Relaxed structures: P-421c Pd4Se(100) on P42/mnm SnO2(100)

3 cells of Pd4Se(100) on 6 of SnO2(100), with [001] along [01-1]; the film is strained by +3.3% and −1.2% in the plane and −1.1% along its normal. The learned potential PET-MAD placed the film on the substrate, for up to three pairs of terminations. DFT then relaxed up to 6 Å on each side of the interface, with the rest of the substrate held and the rest of the film rigid, and the same atoms of each slab alone.

The interface (96 O, 60 Pd, 15 Se and 48 Sn atoms), relaxed in r2SCAN+rVV10:
219
Lattice="3.2048 4.7519 0 -12.8193 9.5039 0 0 0 46.08" pbc="T T F"
O -0.001 1.725 7.037
O -6.41 6.477 7.037
O -3.206 6.477 7.037
O -0.001 6.477 7.037
O -9.615 11.229 7.037
O -6.41 11.229 7.037
Sn -1.603 2.321 8.071
Sn -8.013 7.073 8.071
Sn -4.808 7.073 8.071
Sn -1.603 7.073 8.071
Sn -11.218 11.825 8.071
Sn -8.013 11.825 8.071
O -3.205 3.425 8.93
O 0 3.425 8.93
O -9.614 8.177 8.93
O -6.41 8.177 8.93
O -3.205 8.177 8.93
O -9.614 12.929 8.93
O -4.809 5.725 9.588
O -1.604 5.725 9.588
O 1.601 5.725 9.588
O -11.218 10.477 9.588
O -8.013 10.477 9.588
O -4.809 10.477 9.588
Sn -0.001 0.005 10.473
Sn -6.411 4.757 10.473
Sn -3.206 4.757 10.473
Sn -0.001 4.757 10.473
Sn -9.616 9.509 10.473
Sn -6.411 9.509 10.473
O -4.809 3.822 11.38
O -1.604 3.822 11.38
O 1.601 3.822 11.38
O -11.218 8.574 11.38
O -8.013 8.574 11.38
O -4.809 8.574 11.38
O 0 1.451 11.932
O -6.41 6.203 11.932
O -3.205 6.203 11.932
O 0 6.203 11.932
O -9.614 10.955 11.932
O -6.41 10.955 11.932
Sn -1.602 2.376 12.845
Sn 1.602 2.376 12.845
Sn -8.012 7.128 12.845
Sn -4.807 7.128 12.845
Sn -1.602 7.128 12.845
Sn -8.012 11.88 12.845
O -3.205 3.299 13.768
O 0 3.3 13.768
O -9.614 8.052 13.768
O -6.41 8.052 13.768
O -3.205 8.052 13.768
O -9.614 12.803 13.768
O -4.807 5.676 14.297
O -1.602 5.676 14.297
O 1.602 5.676 14.297
O -11.217 10.427 14.297
O -8.012 10.427 14.297
O -4.807 10.427 14.297
Sn 0 0 15.221
Sn -6.41 4.752 15.221
Sn -3.205 4.752 15.221
Sn 0 4.752 15.221
Sn -9.614 9.504 15.221
Sn -6.41 9.504 15.221
O -4.807 3.828 16.144
O -1.602 3.828 16.144
O 1.602 3.828 16.144
O -11.217 8.58 16.144
O -8.012 8.58 16.144
O -4.807 8.58 16.144
O 0 1.452 16.673
O -6.41 6.204 16.673
O -3.205 6.204 16.673
O 0 6.204 16.673
O -9.614 10.956 16.673
O -6.41 10.956 16.673
Sn -1.602 2.376 17.597
Sn 1.602 2.376 17.597
Sn -8.012 7.128 17.597
Sn -4.807 7.128 17.597
Sn -1.602 7.128 17.597
Sn -8.012 11.88 17.597
O -3.205 3.299 18.52
O 0 3.3 18.52
O -9.614 8.052 18.52
O -6.41 8.052 18.52
O -3.205 8.052 18.52
O -9.614 12.803 18.52
O -4.807 5.676 19.049
O -1.602 5.676 19.049
O 1.602 5.676 19.049
O -11.217 10.427 19.049
O -8.012 10.427 19.049
O -4.807 10.427 19.049
Sn 0 0 19.973
Sn -6.41 4.752 19.973
Sn -3.205 4.752 19.973
Sn 0 4.752 19.973
Sn -9.614 9.504 19.973
Sn -6.41 9.504 19.973
O -4.806 3.809 20.877
O -1.603 3.819 20.883
O 1.598 3.819 20.869
O -4.806 8.547 20.853
O -11.218 8.559 20.852
O -8.007 8.574 20.874
O -0.001 1.43 21.461
O -6.429 6.166 21.475
O -3.202 6.157 21.462
O 0.007 6.183 21.451
O -9.614 10.934 21.452
O -6.398 10.939 21.457
Sn 1.61 2.402 22.344
Sn -4.816 7.119 22.322
Sn -1.592 7.109 22.341
Sn -8.011 11.893 22.339
Sn -1.602 2.387 22.358
Sn -8.023 7.185 22.371
O -3.219 3.353 23.23
O -0.002 3.357 23.213
O -6.373 8.132 23.202
O -3.204 8.082 23.16
O -9.649 8.164 23.176
O -9.6 12.898 23.178
O -1.583 5.741 23.918
O -4.797 5.765 23.906
O 1.565 5.756 23.892
O -11.207 10.548 23.884
O -8.003 10.546 23.908
O -4.818 10.525 23.869
Sn -3.223 9.48 24.597
Sn -12.811 9.51 24.707
Sn -9.62 9.507 24.743
Sn -3.161 4.684 24.776
Sn 0.009 4.668 24.782
Sn -6.412 9.475 24.769
O -8.029 8.294 25.287
O -4.919 3.724 25.528
O 1.677 3.658 25.477
O -1.576 3.603 25.598
O -11.252 8.579 25.63
O -4.723 8.559 25.587
Pd -0.57 1.841 26.755
Pd -2.013 6.879 26.844
Pd -4.361 5.135 27.156
Pd -8.654 7.852 27.191
Pd -6.722 10.139 27.325
Pd -9.367 10.449 27.327
Pd 1.849 3.159 27.484
Pd 0.051 5.104 27.47
Pd -4.49 7.758 27.572
Pd -8.123 12.824 27.735
Pd -7.11 5.561 27.791
Pd -2.771 2.907 27.946
Se -11.641 10.471 28.334
Se -2.252 5.195 28.445
Se -6.699 7.795 28.538
Pd 2.141 5.463 29.23
Pd -2.182 8.554 29.227
Pd -6.18 11.64 29.461
Pd 0.254 3.215 29.817
Pd -3.972 6.307 29.806
Pd -8.204 9.447 29.785
Pd -9.849 11.895 29.86
Pd -0.824 6.329 30.085
Pd -5.348 9.087 30.068
Pd -11.027 9.234 30.389
Pd -2.364 3.749 30.455
Pd -6.691 6.358 30.503
Se -7.826 11.554 31.202
Se 0.913 5.154 31.297
Se -3.411 8.349 31.283
Pd -0.072 1.268 31.835
Pd -4.467 4.508 31.912
Pd -8.715 7.649 31.961
Pd 1.915 3.292 32.398
Pd -2.358 6.46 32.398
Pd -6.631 9.628 32.398
Pd -0.841 3.988 32.577
Pd -5.114 7.156 32.577
Pd -9.387 10.324 32.577
Pd 0.376 6.692 33.119
Pd -3.897 9.86 33.119
Pd -8.17 13.028 33.119
Se -2.91 4.418 33.819
Se -7.183 7.585 33.819
Se -11.456 10.753 33.819
Pd 2.295 5.179 34.487
Pd -1.978 8.347 34.487
Pd -6.251 11.515 34.487
Pd 0.261 3.096 35.006
Pd -4.012 6.264 35.006
Pd -8.285 9.432 35.006
Pd -1.181 5.599 35.138
Pd -5.454 8.767 35.138
Pd -9.727 11.935 35.138
Pd -2.5 2.947 35.679
Pd -6.773 6.115 35.679
Pd -11.046 9.283 35.679
Se 0.85 5.09 36.468
Se -3.423 8.258 36.468
Se -7.696 11.426 36.468
Pd -0.223 1.236 37.208
Pd -4.496 4.403 37.208
Pd -8.769 7.571 37.208
Pd 1.857 3.122 37.552
Pd -2.416 6.29 37.552
Pd -6.689 9.458 37.552
Pd -0.871 3.941 37.764
Pd -5.144 7.109 37.764
Pd -9.417 10.277 37.764
Pd 0.227 6.777 38.152
Pd -4.046 9.944 38.152
Pd -8.319 13.112 38.152
Se -2.891 4.338 39.018
Se -7.164 7.506 39.018
Se -11.437 10.674 39.018

The strained slab of P-421c Pd4Se(100) alone (60 Pd and 15 Se atoms), relaxed in r2SCAN+rVV10:
75
Lattice="3.2048 4.7519 0 -12.8193 9.5039 0 0 0 25.6" pbc="T T F"
Pd 1.725 5.308 6.424
Pd -8.777 7.841 6.816
Pd -4.834 5.134 7.063
Se -12.035 10.103 7.072
Pd -4.04 7.753 7.372
Pd -1.436 7.172 7.516
Se -6.429 7.739 7.495
Pd -7.013 10.077 7.459
Pd 1.528 2.835 7.633
Pd -7.469 5.578 7.618
Se -2.541 4.996 7.72
Pd -8.456 12.523 7.773
Pd -9.781 10.034 7.89
Pd -1.913 2.65 8.085
Pd -0.123 4.931 8.207
Pd 2.587 5.126 9.097
Pd -9.451 7.178 9.241
Pd -5.599 4.2 9.321
Pd -4.098 6.442 9.739
Pd -6.716 7.128 9.863
Pd -8.117 9.491 9.916
Pd 0.183 2.943 9.992
Pd -5.205 9.494 10.018
Pd -9.921 11.849 9.996
Pd -2.193 4.514 10.109
Pd -0.575 6.916 10.179
Pd -10.994 9.269 10.318
Se 0.826 5.111 11.033
Se -7.781 11.58 11.092
Se -3.506 8.26 11.239
Pd -0.155 1.024 11.811
Pd -4.441 4.391 11.798
Pd -8.693 7.456 11.835
Pd 1.86 3.19 12.304
Pd -2.413 6.358 12.304
Pd -6.686 9.526 12.304
Pd -0.896 3.886 12.483
Pd -5.169 7.054 12.483
Pd -9.442 10.222 12.483
Pd 0.321 6.59 13.026
Pd -3.952 9.758 13.026
Pd -8.225 12.926 13.026
Se -2.965 4.315 13.726
Se -7.239 7.483 13.726
Se -11.512 10.651 13.726
Pd 2.24 5.077 14.394
Pd -2.033 8.245 14.394
Pd -6.306 11.413 14.394
Pd 0.206 2.994 14.912
Pd -4.067 6.162 14.912
Pd -8.341 9.33 14.912
Pd -1.236 5.497 15.044
Pd -5.509 8.665 15.044
Pd -9.782 11.833 15.044
Pd -2.555 2.845 15.586
Pd -6.828 6.013 15.586
Pd -11.101 9.181 15.586
Se 0.795 4.988 16.375
Se -3.478 8.156 16.375
Se -7.751 11.324 16.375
Pd -0.278 1.133 17.115
Pd -4.551 4.301 17.115
Pd -8.824 7.469 17.115
Pd 1.802 3.019 17.458
Pd -2.471 6.187 17.458
Pd -6.744 9.355 17.458
Pd -0.926 3.839 17.67
Pd -5.199 7.007 17.67
Pd -9.473 10.174 17.67
Pd 0.172 6.674 18.059
Pd -4.101 9.842 18.059
Pd -8.374 13.01 18.059
Se -2.946 4.236 18.925
Se -7.219 7.404 18.925
Se -11.492 10.572 18.925

The interface (96 O, 60 Pd, 15 Se and 48 Sn atoms), relaxed in r2SCAN+rVV10:
219
Lattice="3.2048 4.7519 0 -12.8193 9.5039 0 0 0 46.08" pbc="T T F"
O -0.001 1.725 6.877
O -6.41 6.477 6.877
O -3.206 6.477 6.877
O -0.001 6.477 6.877
O -9.615 11.229 6.877
O -6.41 11.229 6.877
Sn -1.603 2.321 7.912
Sn -8.013 7.073 7.912
Sn -4.808 7.073 7.912
Sn -1.603 7.073 7.912
Sn -11.218 11.825 7.912
Sn -8.013 11.825 7.912
O -3.205 3.425 8.771
O 0 3.425 8.771
O -9.614 8.177 8.771
O -6.41 8.177 8.771
O -3.205 8.177 8.771
O -9.614 12.929 8.771
O -4.809 5.725 9.429
O -1.604 5.725 9.429
O 1.601 5.725 9.429
O -11.218 10.477 9.429
O -8.013 10.477 9.429
O -4.809 10.477 9.429
Sn -0.001 0.005 10.313
Sn -6.411 4.757 10.313
Sn -3.206 4.757 10.313
Sn -0.001 4.757 10.313
Sn -9.616 9.509 10.313
Sn -6.411 9.509 10.313
O -4.809 3.822 11.221
O -1.604 3.822 11.221
O 1.601 3.822 11.221
O -11.218 8.574 11.221
O -8.013 8.574 11.221
O -4.809 8.574 11.221
O 0 1.451 11.773
O -6.41 6.203 11.773
O -3.205 6.203 11.773
O 0 6.203 11.773
O -9.614 10.955 11.773
O -6.41 10.955 11.773
Sn -1.602 2.376 12.685
Sn 1.602 2.376 12.685
Sn -8.012 7.128 12.685
Sn -4.807 7.128 12.685
Sn -1.602 7.128 12.685
Sn -8.012 11.88 12.685
O -3.205 3.299 13.609
O 0 3.3 13.609
O -9.614 8.052 13.609
O -6.41 8.052 13.609
O -3.205 8.052 13.609
O -9.614 12.803 13.609
O -4.807 5.676 14.138
O -1.602 5.676 14.138
O 1.602 5.676 14.138
O -11.217 10.427 14.138
O -8.012 10.427 14.138
O -4.807 10.427 14.138
Sn 0 0 15.061
Sn -6.41 4.752 15.061
Sn -3.205 4.752 15.061
Sn 0 4.752 15.061
Sn -9.614 9.504 15.061
Sn -6.41 9.504 15.061
O -4.807 3.828 15.985
O -1.602 3.828 15.985
O 1.602 3.828 15.985
O -11.217 8.58 15.985
O -8.012 8.58 15.985
O -4.807 8.58 15.985
O 0 1.452 16.514
O -6.41 6.204 16.514
O -3.205 6.204 16.514
O 0 6.204 16.514
O -9.614 10.956 16.514
O -6.41 10.956 16.514
Sn -1.602 2.376 17.437
Sn 1.602 2.376 17.437
Sn -8.012 7.128 17.437
Sn -4.807 7.128 17.437
Sn -1.602 7.128 17.437
Sn -8.012 11.88 17.437
O -3.205 3.299 18.361
O 0 3.3 18.361
O -9.614 8.052 18.361
O -6.41 8.052 18.361
O -3.205 8.052 18.361
O -9.614 12.803 18.361
O -4.807 5.676 18.89
O -1.602 5.676 18.89
O 1.602 5.676 18.89
O -11.217 10.427 18.89
O -8.012 10.427 18.89
O -4.807 10.427 18.89
Sn 0 0 19.813
Sn -6.41 4.752 19.813
Sn -3.205 4.752 19.813
Sn 0 4.752 19.813
Sn -9.614 9.504 19.813
Sn -6.41 9.504 19.813
O -4.807 3.828 20.735
O -1.603 3.836 20.727
O 1.596 3.817 20.706
O -11.219 8.569 20.724
O -8.008 8.579 20.731
O -4.802 8.572 20.731
O -0.016 1.43 21.295
O -6.414 6.192 21.293
O -3.195 6.183 21.308
O -0.008 6.205 21.289
O -9.614 10.921 21.295
O -6.397 10.941 21.291
Sn 1.597 2.374 22.146
Sn -1.621 2.426 22.181
Sn -4.812 7.133 22.191
Sn -1.598 7.143 22.201
Sn -8.005 7.152 22.204
Sn -8.002 11.867 22.184
O 0.017 3.363 23.048
O -9.625 8.125 23.05
O -9.628 12.863 23.001
O -3.224 3.39 23.111
O -6.395 8.115 23.1
O -3.199 8.074 23.104
O -4.825 5.782 23.733
O 1.577 5.822 23.677
O -4.807 10.544 23.737
O -1.568 5.81 23.792
O -8.01 10.534 23.75
O -11.218 10.607 23.768
Sn 3.183 4.752 24.439
Sn 0.014 4.701 24.556
Sn -3.195 4.764 24.64
Sn -9.604 9.468 24.569
Sn -6.388 9.463 24.649
Sn -3.221 9.477 24.555
O -11.294 8.614 25.362
O -1.566 3.826 25.493
O -8.021 8.536 25.491
O 1.655 4.164 25.588
O -4.753 8.749 25.622
O -4.848 4.11 25.69
Se -3.115 6.351 27.032
Se -6.795 10.934 27.037
Pd -8.851 9.678 27.255
Pd -1.763 2.842 27.443
Pd -11.123 8.316 27.409
Pd -5.284 5.321 27.531
Se 0.695 2.904 27.68
Pd -4.145 8.294 28.107
Pd -0.019 5.135 28.306
Pd -1.43 7.535 28.367
Pd 2.598 4.248 28.579
Pd -8.338 7.17 28.588
Pd -6.568 9.303 28.804
Pd -10.725 10.857 28.758
Pd -2.743 4.948 28.946
Se -6.773 5.55 29.47
Se -2.581 2.382 29.642
Se -11.116 8.552 29.732
Pd -0.143 2.895 30.056
Pd -4.62 6.482 30.175
Pd -8.884 9.514 30.224
Pd -2.519 8.434 30.768
Pd -6.813 11.459 30.827
Pd 1.622 5.22 30.876
Pd -1.093 5.897 30.979
Pd -5.172 9.168 31.041
Pd -9.64 12.177 30.989
Pd -7.238 7.163 31.311
Pd -3.042 3.884 31.487
Pd -11.629 10.188 31.461
Se 1.111 3.169 32.234
Se -3.156 6.361 32.192
Se -7.38 9.48 32.218
Pd -1.114 2.36 32.818
Pd -5.387 5.528 32.818
Pd -9.661 8.696 32.818
Pd 0.068 5.097 33.359
Pd -4.206 8.265 33.359
Pd -8.479 11.433 33.359
Pd 2.824 4.401 33.538
Pd -1.449 7.569 33.538
Pd -5.722 10.737 33.538
Pd -2.666 4.865 34.081
Pd -6.939 8.033 34.081
Pd -11.212 11.201 34.081
Se -2.547 2.386 34.768
Se -6.82 5.554 34.768
Se -11.093 8.722 34.768
Pd -0.237 3.261 35.529
Pd -4.51 6.428 35.529
Pd -8.783 9.596 35.529
Pd 1.722 5.328 35.949
Pd -2.551 8.496 35.949
Pd -6.824 11.664 35.949
Pd -1.189 6.068 36.027
Pd -5.462 9.236 36.027
Pd -9.735 12.404 36.027
Pd -2.93 3.895 36.624
Pd -7.203 7.063 36.624
Pd -11.476 10.231 36.624
Se 1.05 3.061 37.677
Se -3.224 6.229 37.677
Se -7.497 9.397 37.677
Pd -1.216 2.28 38.168
Pd -5.489 5.448 38.168
Pd -9.762 8.616 38.168
Pd -0.012 5.136 38.262
Pd -4.285 8.304 38.262
Pd -8.558 11.472 38.262
Pd 2.931 4.355 38.489
Pd -1.342 7.523 38.489
Pd -5.615 10.691 38.489
Pd -2.579 4.502 39.203
Pd -6.852 7.67 39.203
Pd -11.125 10.838 39.203

The strained slab of P-421c Pd4Se(100) alone (60 Pd and 15 Se atoms), relaxed in r2SCAN+rVV10:
75
Lattice="3.2048 4.7519 0 -12.8193 9.5039 0 0 0 25.6" pbc="T T F"
Se 1.057 3.223 6.723
Se -3.216 6.391 6.723
Se -7.49 9.558 6.723
Pd -1.028 2.236 7.483
Pd -5.301 5.404 7.483
Pd -9.574 8.572 7.483
Pd 0.007 5.06 7.953
Pd -4.266 8.228 7.953
Pd -8.539 11.396 7.952
Pd 2.66 4.327 8.165
Pd -1.613 7.495 8.164
Pd -5.886 10.662 8.165
Pd -2.716 4.829 8.529
Pd -6.989 7.996 8.529
Pd -11.262 11.164 8.529
Se -2.675 2.423 9.247
Se -6.947 5.591 9.247
Se -11.221 8.759 9.247
Pd -0.369 3.198 9.988
Pd -4.643 6.366 9.988
Pd -8.915 9.534 9.988
Pd 1.655 5.298 10.531
Pd -2.618 8.466 10.531
Pd -6.891 11.634 10.531
Pd -1.113 5.93 10.643
Pd -5.386 9.098 10.643
Pd -9.659 12.266 10.643
Pd -3.089 3.911 11.176
Pd -7.362 7.079 11.176
Pd -11.636 10.247 11.176
Se 1.097 3.231 11.917
Se -3.177 6.399 11.917
Se -7.45 9.567 11.917
Pd -1.168 2.411 12.525
Pd -5.441 5.579 12.525
Pd -9.714 8.747 12.525
Pd 0.014 5.148 13.067
Pd -4.259 8.316 13.067
Pd -8.532 11.484 13.067
Pd 2.771 4.452 13.246
Pd -1.502 7.62 13.246
Pd -5.775 10.788 13.246
Pd -2.719 4.916 13.788
Pd -6.992 8.084 13.788
Pd -11.266 11.252 13.788
Se -2.6 2.437 14.476
Se -6.873 5.605 14.476
Se -11.146 8.773 14.476
Pd -0.29 3.311 15.237
Pd -4.563 6.479 15.237
Pd -8.836 9.647 15.237
Pd 1.668 5.379 15.657
Pd -1.242 6.119 15.734
Pd -2.605 8.547 15.657
Pd -5.515 9.287 15.734
Pd -6.878 11.715 15.657
Pd -9.788 12.455 15.734
Pd -2.983 3.946 16.332
Pd -7.257 7.114 16.332
Pd -11.53 10.282 16.332
Se 0.996 3.112 17.384
Se -3.277 6.28 17.384
Se -7.55 9.448 17.384
Pd -1.269 2.331 17.876
Pd -5.542 5.499 17.876
Pd -9.816 8.667 17.876
Pd -0.065 5.187 17.97
Pd -4.338 8.355 17.97
Pd -8.611 11.523 17.97
Pd 2.878 4.406 18.196
Pd -1.395 7.574 18.196
Pd -5.668 10.742 18.196
Pd -2.632 4.553 18.911
Pd -6.905 7.721 18.911
Pd -11.178 10.889 18.911
